Relaxed structures: Cu2Al

Films of Cu2Al with (001) faces were cut to different thicknesses. Each has the bulk's composition, and bare surfaces. Indices refer to the conventional cell of the ordered crystal (Cmcm). On the hexagonal axes of the simpler crystal in which Al and Cu aren't told apart, (001) is of the type {0001}. The in-plane lattice was held at the bulk's, and all atoms relaxed.

Cu2Al (Cmcm), relaxed in r2SCAN (VASP):
{"group": "Cmcm", "cell": {"a": 7.99, "b": 4.362, "c": 4.239}, "sites": [["Al", "4c", 0, 0.2949, 0.25], ["Cu", "8g", 0.1673, 0.1963, 0.75]]}

Cu2Al (Cmcm), relaxed in PBEsol (VASP):
{"group": "Cmcm", "cell": {"a": 7.875, "b": 4.416, "c": 4.237}, "sites": [["Al", "4c", 0, 0.302, 0.25], ["Cu", "8g", 0.1675, 0.1874, 0.75]]}

The (001) surface of Cu2Al (Cmcm), 4.2 Å film, relaxed in r2SCAN (VASP):
6
Lattice="4.3672 0 0 -2.1836 3.9921 0 0 0 15.12" pbc="T T F"
Al 3.127 0 6.432
Cu 0.935 1.326 6.497
Cu -1.249 2.666 6.497
Cu 3.433 1.326 8.623
Cu 1.249 2.666 8.623
Al 1.24 0 8.688

The (001) surface of Cu2Al (Cmcm), 4.2 Å film, relaxed in PBEsol (VASP):
6
Lattice="4.4159 0 0 -2.2079 3.9372 0 0 0 15.12" pbc="T T F"
Al 3.099 0 6.403
Cu 0.878 1.304 6.508
Cu -1.33 2.633 6.508
Cu 3.538 1.304 8.612
Cu 1.33 2.633 8.612
Al 1.317 0 8.717

The (001) surface of Cu2Al (Cmcm), 6.4 Å film, relaxed in r2SCAN (VASP):
9
Lattice="4.3672 0 0 -2.1836 3.9921 0 0 0 17.24" pbc="T T F"
Al 3.053 0 6.403
Cu 0.855 1.32 6.513
Cu -1.329 2.672 6.513
Al 1.287 0 8.62
Cu 3.489 1.316 8.62
Cu 1.306 2.676 8.62
Cu 0.855 1.32 10.727
Cu -1.329 2.672 10.727
Al 3.053 0 10.837

The (001) surface of Cu2Al (Cmcm), 6.4 Å film, relaxed in PBEsol (VASP):
9
Lattice="4.4159 0 0 -2.2079 3.9372 0 0 0 17.24" pbc="T T F"
Al 3.06 0 6.377
Cu 0.835 1.305 6.518
Cu -1.373 2.632 6.518
Al 1.361 0 8.62
Cu 3.585 1.295 8.62
Cu 1.377 2.643 8.62
Cu 0.835 1.305 10.722
Cu -1.373 2.632 10.722
Al 3.06 0 10.863

The (001) surface of Cu2Al (Cmcm), 8.5 Å film, relaxed in r2SCAN (VASP):
12
Lattice="4.3672 0 0 -2.1836 3.9921 0 0 0 19.3601" pbc="T T F"
Al 3.155 0 6.396
Cu 0.954 1.33 6.489
Cu -1.229 2.662 6.489
Al 1.307 0 8.589
Cu 3.513 1.324 8.623
Cu 1.33 2.668 8.623
Cu 0.854 1.324 10.737
Cu -1.33 2.668 10.737
Al 3.061 0 10.771
Cu 3.413 1.33 12.871
Cu 1.229 2.662 12.871
Al 1.212 0 12.964

The (001) surface of Cu2Al (Cmcm), 8.5 Å film, relaxed in PBEsol (VASP):
12
Lattice="4.4159 0 0 -2.2079 3.9372 0 0 0 19.3601" pbc="T T F"
Al 3.052 0 6.372
Cu 0.819 1.309 6.505
Cu -1.388 2.629 6.505
Al 1.35 0 8.601
Cu 3.587 1.306 8.621
Cu 1.379 2.631 8.621
Cu 0.829 1.306 10.739
Cu -1.379 2.631 10.739
Al 3.066 0 10.759
Cu 3.596 1.309 12.855
Cu 1.388 2.629 12.855
Al 1.364 0 12.988

The (001) surface of Cu2Al (Cmcm), 10.6 Å film, relaxed in r2SCAN (VASP):
15
Lattice="4.3672 0 0 -2.1836 3.9921 0 0 0 21.4801" pbc="T T F"
Al 3.104 0 6.388
Cu 0.911 1.324 6.483
Cu -1.273 2.668 6.483
Al 1.253 0 8.595
Cu 3.462 1.326 8.605
Cu 1.279 2.666 8.605
Al 3.042 0 10.74
Cu 0.823 1.337 10.74
Cu -1.361 2.655 10.74
Al 1.253 0 12.885
Cu 3.462 1.326 12.875
Cu 1.279 2.666 12.875
Cu 0.911 1.324 14.997
Cu -1.273 2.668 14.997
Al 3.104 0 15.092

The (001) surface of Cu2Al (Cmcm), 10.6 Å film, relaxed in PBEsol (VASP):
15
Lattice="4.4159 0 0 -2.2079 3.9372 0 0 0 21.4801" pbc="T T F"
Al 3.051 0 6.363
Cu 0.829 1.305 6.494
Cu -1.379 2.632 6.494
Al 1.35 0 8.602
Cu 3.587 1.307 8.606
Cu 1.379 2.63 8.606
Al 3.094 0 10.74
Cu 0.84 1.321 10.74
Cu -1.368 2.617 10.74
Al 1.35 0 12.878
Cu 3.587 1.307 12.874
Cu 1.379 2.63 12.874
Cu 0.829 1.305 14.986
Cu -1.379 2.632 14.986
Al 3.051 0 15.117
